Relaxed surfaces of Cs2HoF5 (Pnma)

Miller indices refer to the conventional cell with roughly a = 11.7 Å, b = 7.5 Å, c = 7.0 Å. A slab's termination, or an adsorbate's site, needn't be the most stable one. Unless it was free, the lattice is the bulk crystal's, which may come from another functional.

A (101) slab (16 Cs, 40 F and 8 Ho atoms), relaxed in r2SCAN+rVV10:
64
Lattice="7.4729 0 0 0 13.7506 0 0 0 27.025" pbc="T T F"
F 5.605 2.968 8.208
Cs 3.763 12.387 8.365
Cs 7.446 12.387 8.365
F 1.868 10.418 8.499
F 1.868 7.424 8.587
Cs 0.024 5.23 8.729
Cs 3.713 5.23 8.729
F 5.605 7.296 9.025
F 0.253 1.593 9.262
F 3.483 1.593 9.262
F 4.044 9.914 10.005
F 7.166 9.914 10.005
Ho 5.605 2.023 10.104
Ho 1.868 8.946 10.074
F 1.868 13.27 10.235
F 5.605 13.576 10.211
F 1.868 3.802 10.674
F 5.605 4.113 10.682
Ho 1.868 1.643 10.8
Ho 5.605 8.495 10.785
F 0.28 7.623 10.964
F 3.456 7.623 10.964
F 3.997 1.988 11.697
F 7.212 1.988 11.697
F 1.868 9.891 12.048
Cs 3.738 12.158 12.29
Cs 7.471 12.158 12.29
F 5.605 9.964 12.412
F 5.605 7.216 12.529
F 1.868 0.697 12.73
Cs 3.754 5.033 12.748
Cs 7.456 5.033 12.748
Cs 0.017 8.717 14.277
Cs 3.719 8.717 14.277
F 5.605 13.054 14.295
F 1.868 6.535 14.496
F 1.868 3.787 14.613
Cs 0.002 1.593 14.735
Cs 3.735 1.593 14.735
F 5.605 3.859 14.977
F 0.261 11.762 15.328
F 3.476 11.762 15.328
F 4.017 6.128 16.061
F 7.192 6.128 16.061
Ho 1.868 5.255 16.24
Ho 5.605 12.108 16.225
F 1.868 9.637 16.343
F 5.605 9.949 16.351
F 1.868 0.174 16.814
F 5.605 0.48 16.79
Ho 1.868 11.727 16.921
F 0.307 3.837 17.02
F 3.429 3.837 17.02
Ho 5.605 4.804 16.951
F 3.99 12.157 17.763
F 7.22 12.157 17.763
F 1.868 6.455 18
Cs 3.76 8.521 18.296
Cs 7.449 8.521 18.296
F 5.605 6.326 18.438
F 5.605 3.333 18.526
Cs 0.026 1.364 18.66
Cs 3.71 1.364 18.66
F 1.868 10.782 18.817

A (101) slab (24 Cs, 60 F and 12 Ho atoms), relaxed in r2SCAN+rVV10 with the first 40 atoms held:
96
Lattice="7.4729 0 0 0 13.7506 0 0 0 33.1016" pbc="T T F"
F 5.605 7.204 12.521
Cs 3.75 5.008 12.749
Cs 7.46 5.008 12.749
F 1.868 0.723 12.758
Cs 0.013 8.743 14.276
Cs 3.723 8.743 14.276
F 5.605 13.027 14.267
F 1.868 6.547 14.504
F 1.868 3.787 14.666
Cs 0.013 1.548 14.806
Cs 3.723 1.548 14.806
F 5.605 3.86 14.925
F 0.271 11.815 15.319
F 3.465 11.815 15.319
F 4.008 6.184 16.069
F 7.202 6.184 16.069
Ho 1.868 5.27 16.241
Ho 5.605 12.09 16.208
F 1.868 9.667 16.32
F 5.605 9.929 16.263
F 1.868 0.162 16.839
F 5.605 0.425 16.781
Ho 5.605 4.822 16.86
Ho 1.868 11.752 16.893
F 0.271 3.907 17.033
F 3.465 3.907 17.033
F 4.008 12.027 17.783
F 7.202 12.027 17.783
F 1.868 6.232 18.176
Cs 3.75 8.543 18.296
Cs 7.46 8.543 18.296
F 5.605 6.304 18.435
F 5.605 3.544 18.597
Cs 3.75 1.349 18.826
Cs 7.46 1.349 18.826
F 1.868 10.815 18.835
F 5.605 9.368 20.343
Cs 0.013 5.084 20.352
Cs 3.723 5.084 20.352
F 1.868 2.888 20.581
F 5.605 2.97 8.22
Cs 3.763 12.396 8.374
Cs 7.446 12.396 8.374
F 1.868 10.433 8.51
F 1.868 7.434 8.572
Cs 0.025 5.234 8.733
Cs 3.712 5.234 8.733
F 5.605 7.303 9.012
F 0.254 1.602 9.28
F 3.483 1.602 9.28
F 4.043 9.909 10.002
F 7.166 9.909 10.002
Ho 5.605 2.03 10.12
Ho 1.868 8.945 10.072
F 1.868 13.282 10.248
F 5.605 13.582 10.219
F 1.868 3.81 10.685
F 5.605 4.124 10.688
Ho 1.868 1.651 10.821
Ho 5.605 8.489 10.781
F 0.282 7.614 10.954
F 3.455 7.614 10.954
F 3.998 1.999 11.715
F 7.211 1.999 11.715
F 1.868 9.892 12.045
Cs 0.001 12.162 12.28
Cs 3.736 12.162 12.28
F 5.605 9.965 12.401
F 1.868 0.126 20.701
Cs -0.001 11.68 20.822
Cs 3.737 11.68 20.822
F 5.605 0.2 21.057
F 0.262 8.092 21.387
F 3.475 8.092 21.387
F 4.018 2.478 22.147
F 7.191 2.478 22.147
Ho 1.868 1.603 22.32
Ho 5.605 8.44 22.281
F 1.868 5.967 22.414
F 5.605 6.281 22.417
F 1.868 10.26 22.883
F 5.605 10.56 22.853
Ho 5.605 1.146 23.03
Ho 1.868 8.062 22.982
F 0.307 0.183 23.099
F 3.429 0.183 23.099
F 3.99 8.489 23.822
F 7.219 8.489 23.822
F 1.868 2.789 24.089
Cs 3.761 4.858 24.369
Cs 7.448 4.858 24.369
F 5.605 2.658 24.529
F 5.605 13.409 24.591
Cs 0.027 11.446 24.728
Cs 3.71 11.446 24.728
F 1.868 7.122 24.881
